Relaxed structures from a DFT study of the hcp Ti(0001) / L12 Al3Sc(111) junction

They can include metastable forms and reference structures, such as a clean host or a free molecule. Learned potentials proposed many of the starting structures, and made any amorphous part.

The stack (15 Al, 5 Sc and 20 Ti atoms), relaxed in r2SCAN under constraints:
40
Lattice="5.8254 0 0 -2.9127 5.0449 0 0 0 35" pbc="T T F"
Ti 0 1.682 6.5
Ti 2.913 1.682 6.5
Ti -1.456 4.204 6.5
Ti 1.456 4.204 6.5
Ti 0 0 8.833
Ti 2.913 0 8.833
Ti -1.456 2.522 8.833
Ti 1.456 2.522 8.833
Ti 0 1.688 11.191
Ti 2.912 1.681 11.213
Ti -1.45 4.2 11.191
Ti 1.45 4.2 11.191
Ti 0.001 0 13.493
Ti 2.913 0.024 13.571
Ti 1.479 2.51 13.571
Ti 4.349 2.51 13.571
Ti 0.001 1.675 15.794
Ti -1.461 4.207 15.795
Ti 1.463 4.207 15.795
Ti 2.914 1.681 15.951
Al -1.415 2.544 18.168
Al 1.417 2.544 18.169
Al 0.001 4.997 18.167
Sc -2.911 5.043 18.273
Al 0 1.703 20.558
Sc 2.913 1.68 20.584
Al -1.435 4.19 20.559
Al 1.436 4.19 20.557
Al 1.456 0.839 22.949
Al 4.368 0.839 22.949
Sc -0.001 3.361 22.917
Al 2.912 3.361 22.949
Al 1.453 2.52 25.311
Al 4.366 2.52 25.311
Al -0.003 5.042 25.311
Sc 2.91 5.042 25.311
Al -0.003 1.679 27.663
Sc 2.91 1.679 27.663
Al -1.459 4.201 27.663
Al 1.453 4.201 27.663

The stack (15 Al, 5 Sc and 20 Ti atoms), relaxed in r2SCAN under constraints:
40
Lattice="5.8254 0 0 -2.9127 5.0449 0 0 0 35" pbc="T T F"
Ti 0 1.682 6.5
Ti 2.913 1.682 6.5
Ti -1.456 4.204 6.5
Ti 1.456 4.204 6.5
Ti 0 0 8.833
Ti 2.913 0 8.833
Ti -1.456 2.522 8.833
Ti 1.456 2.522 8.833
Ti 0.005 1.676 11.186
Ti 2.907 1.676 11.185
Ti -1.457 4.208 11.186
Ti 1.456 4.202 11.211
Ti 4.369 2.521 13.503
Ti 1.456 2.55 13.571
Ti 0.027 5.027 13.571
Ti 2.887 5.027 13.572
Ti -0.004 1.682 15.794
Ti 2.918 1.682 15.792
Ti -1.456 4.196 15.793
Ti 1.458 4.201 15.977
Al 4.37 0.891 18.174
Al -0.044 3.334 18.175
Al 2.959 3.334 18.175
Sc 1.457 0.838 18.291
Al -0.018 1.691 20.568
Al 2.934 1.691 20.565
Al -1.455 4.181 20.566
Sc 1.458 4.202 20.594
Sc -1.454 2.522 22.926
Al 0.003 0 22.958
Al 2.914 0 22.958
Al 1.459 2.52 22.959
Sc 1.461 0.841 25.321
Al 4.373 0.841 25.321
Al 0.004 3.364 25.321
Al 2.917 3.364 25.321
Al 0.004 1.682 27.673
Al 2.917 1.682 27.673
Al -1.452 4.205 27.673
Sc 1.461 4.205 27.673

The stack (15 Al, 5 Sc and 20 Ti atoms), relaxed in r2SCAN under constraints:
40
Lattice="5.8254 0 0 -2.9127 5.0449 0 0 0 35" pbc="T T F"
Ti 0 1.682 6.5
Ti 2.913 1.682 6.5
Ti -1.456 4.204 6.5
Ti 1.456 4.204 6.5
Ti 0 0 8.833
Ti 2.913 0 8.833
Ti -1.456 2.522 8.833
Ti 1.456 2.522 8.833
Ti -0.006 1.676 11.185
Ti 2.917 1.677 11.184
Ti -1.457 4.202 11.218
Ti 1.456 4.208 11.185
Ti 1.457 2.52 13.507
Ti -1.456 2.546 13.567
Ti -2.889 5.029 13.567
Ti -0.023 5.029 13.567
Ti 0.006 1.683 15.792
Ti 2.908 1.682 15.79
Ti 1.456 4.195 15.793
Ti -1.455 4.2 15.979
Al 1.456 0.859 18.188
Al 0.019 3.351 18.19
Al 2.894 3.351 18.19
Sc 4.369 0.839 18.345
Al -1.458 2.533 20.639
Sc 1.455 2.518 20.627
Al -2.899 5.032 20.639
Al -0.015 5.032 20.636
Al -0.004 1.675 22.997
Al 2.914 1.675 22.997
Sc -1.458 4.199 22.994
Al 1.455 4.203 22.997
Al 1.454 0.835 25.37
Sc 4.366 0.835 25.37
Al -0.003 3.358 25.37
Al 2.91 3.358 25.37
Sc 1.454 2.517 27.722
Al 4.366 2.517 27.722
Al -0.003 5.039 27.722
Al 2.91 5.039 27.722

The stack (15 Al, 5 Sc and 20 Ti atoms), relaxed in r2SCAN under constraints:
40
Lattice="5.8254 0 0 -2.9127 5.0449 0 0 0 35" pbc="T T F"
Ti 0 1.682 6.5
Ti 2.913 1.682 6.5
Ti -1.456 4.204 6.5
Ti 1.456 4.204 6.5
Ti 0 0 8.833
Ti 2.913 0 8.833
Ti -1.456 2.522 8.833
Ti 1.456 2.522 8.833
Ti 0.001 1.672 11.214
Ti 2.914 1.681 11.202
Ti -1.464 4.189 11.202
Ti 1.465 4.19 11.201
Ti 0.002 5.028 13.522
Ti 1.475 2.516 13.58
Ti 4.355 2.515 13.582
Ti 2.915 5.009 13.58
Ti 1.464 0.818 15.82
Ti 4.371 0.817 15.821
Ti 0.006 3.347 15.822
Ti 2.918 3.342 15.997
Al 2.922 1.633 18.21
Al -1.428 4.188 18.212
Al 1.444 4.189 18.211
Sc 0.009 1.654 18.371
Al 1.483 2.501 20.658
Al 4.367 2.502 20.662
Sc 0.013 5.016 20.652
Al 2.925 5 20.66
Al 1.468 0.81 23.019
Al 4.386 0.811 23.02
Al 0.014 3.328 23.02
Sc 2.927 3.332 23.014
Sc 0.017 1.647 25.391
Al 2.93 1.647 25.391
Al -1.439 4.169 25.391
Al 1.473 4.169 25.391
Al 1.473 2.487 27.743
Al 4.386 2.487 27.743
Sc 0.017 5.01 27.743
Al 2.93 5.01 27.743

The stack (15 Al, 5 Sc and 20 Ti atoms, net moment 5.5 μB), relaxed in r2SCAN under constraints:
40
Lattice="5.8254 0 0 -2.9127 5.0449 0 0 0 35" pbc="T T F"
Ti 0 1.682 6.5
Ti 2.913 1.682 6.5
Ti -1.456 4.204 6.5
Ti 1.456 4.204 6.5
Ti 0 0 8.833
Ti 2.913 0 8.833
Ti -1.456 2.522 8.833
Ti 1.456 2.522 8.833
Ti 0.006 1.676 11.197
Ti 2.907 1.676 11.196
Ti -1.456 4.209 11.196
Ti 1.457 4.203 11.223
Ti -1.456 2.521 13.517
Ti 1.457 2.551 13.582
Ti 0.027 5.027 13.582
Ti 2.887 5.027 13.583
Ti -0.004 1.682 15.804
Ti 2.918 1.682 15.802
Ti -1.455 4.196 15.803
Ti 1.458 4.201 15.986
Al 4.37 0.891 18.182
Al -0.044 3.335 18.184
Al 2.959 3.335 18.183
Sc 1.457 0.838 18.298
Al -0.018 1.692 20.573
Al 2.934 1.692 20.57
Al -1.455 4.182 20.572
Sc 1.458 4.203 20.599
Sc -1.454 2.522 22.928
Al 0.003 0 22.961
Al 2.914 0 22.961
Al 1.459 2.52 22.961
Sc 1.461 0.841 25.321
Al 4.373 0.841 25.321
Al 0.004 3.364 25.321
Al 2.917 3.364 25.321
Al 0.004 1.682 27.673
Al 2.917 1.682 27.673
Al -1.452 4.205 27.673
Sc 1.461 4.205 27.673

The stack (15 Al, 5 Sc and 20 Ti atoms, net moment 5.7 μB), relaxed in r2SCAN under constraints:
40
Lattice="5.8254 0 0 -2.9127 5.0449 0 0 0 35" pbc="T T F"
Ti 0 1.682 6.5
Ti 2.913 1.682 6.5
Ti -1.456 4.204 6.5
Ti 1.456 4.204 6.5
Ti 0 0 8.833
Ti 2.913 0 8.833
Ti -1.456 2.522 8.833
Ti 1.456 2.522 8.833
Ti 0 1.689 11.203
Ti 2.913 1.682 11.226
Ti -1.449 4.2 11.204
Ti 1.45 4.2 11.203
Ti 0.001 0.001 13.512
Ti 2.913 0.026 13.579
Ti 1.479 2.511 13.58
Ti 4.348 2.511 13.58
Ti 0.001 1.686 15.808
Ti -1.452 4.203 15.809
Ti 1.453 4.203 15.808
Ti 2.913 1.683 15.962
Al -1.416 2.545 18.179
Al 1.417 2.545 18.179
Al 0 4.999 18.178
Sc 0.001 0 18.279
Al 0 1.702 20.564
Sc 2.912 1.681 20.591
Al -1.437 4.192 20.565
Al 1.436 4.192 20.563
Sc -0.001 3.362 22.92
Al 1.456 0.84 22.952
Al 4.368 0.839 22.952
Al 2.911 3.362 22.952
Al 1.453 2.52 25.311
Al 4.366 2.52 25.311
Al -0.003 5.042 25.311
Sc 2.91 5.042 25.311
Al -0.003 1.679 27.663
Sc 2.91 1.679 27.663
Al -1.459 4.201 27.663
Al 1.453 4.201 27.663

One of the parted halves (20 Ti atoms), relaxed in r2SCAN with the first 8 atoms held:
20
Lattice="5.8254 0 0 -2.9127 5.0449 0 0 0 35" pbc="T T F"
Ti 0 1.682 6.5
Ti 2.913 1.682 6.5
Ti -1.456 4.204 6.5
Ti 1.456 4.204 6.5
Ti 0 0 8.833
Ti 2.913 0 8.833
Ti -1.456 2.522 8.833
Ti 1.456 2.522 8.833
Ti -0.003 1.684 11.181
Ti 2.912 1.683 11.183
Ti -1.458 4.203 11.18
Ti 1.453 4.203 11.178
Ti 2.912 0.001 13.578
Ti 1.457 2.519 13.58
Ti 4.368 2.522 13.589
Ti 2.911 5.044 13.569
Ti 1.459 4.204 15.743
Ti 0.003 1.672 15.753
Ti 2.908 1.677 15.762
Ti -1.462 4.212 15.751

One of the parted halves (20 Ti atoms, net moment 10.1 μB), relaxed in r2SCAN with the first 8 atoms held:
20
Lattice="5.8254 0 0 -2.9127 5.0449 0 0 0 35" pbc="T T F"
Ti 0 1.682 6.5
Ti 2.913 1.682 6.5
Ti -1.456 4.204 6.5
Ti 1.456 4.204 6.5
Ti 0 0 8.833
Ti 2.913 0 8.833
Ti -1.456 2.522 8.833
Ti 1.456 2.522 8.833
Ti 0.001 1.682 11.192
Ti 2.913 1.682 11.191
Ti -1.456 4.204 11.192
Ti 1.457 4.204 11.192
Ti 0 0.001 13.604
Ti 2.911 0.001 13.602
Ti -1.457 2.524 13.601
Ti 1.456 2.522 13.601
Ti 0 1.682 15.818
Ti 2.914 1.683 15.818
Ti -1.457 4.205 15.819
Ti 1.455 4.204 15.818

One of the parted halves (15 Al and 5 Sc atoms), relaxed in r2SCAN with the first 8 atoms held:
20
Lattice="5.8254 0 0 -2.9127 5.0449 0 0 0 35" pbc="T T F"
Sc 1.461 0.841 25.321
Al 4.373 0.841 25.321
Al 0.004 3.364 25.321
Al 2.917 3.364 25.321
Al 0.004 1.682 27.673
Al 2.917 1.682 27.673
Al -1.452 4.205 27.673
Sc 1.461 4.205 27.673
Al 4.374 0.879 18.122
Al -0.025 3.343 18.12
Al 2.948 3.342 18.125
Sc 1.46 0.84 18.278
Al -0.02 1.698 20.563
Al 2.943 1.696 20.559
Al -1.451 4.177 20.561
Sc 1.463 4.206 20.61
Sc -1.451 2.523 22.946
Al 0.009 0.003 22.952
Al 2.914 0.003 22.953
Al 1.461 2.519 22.952
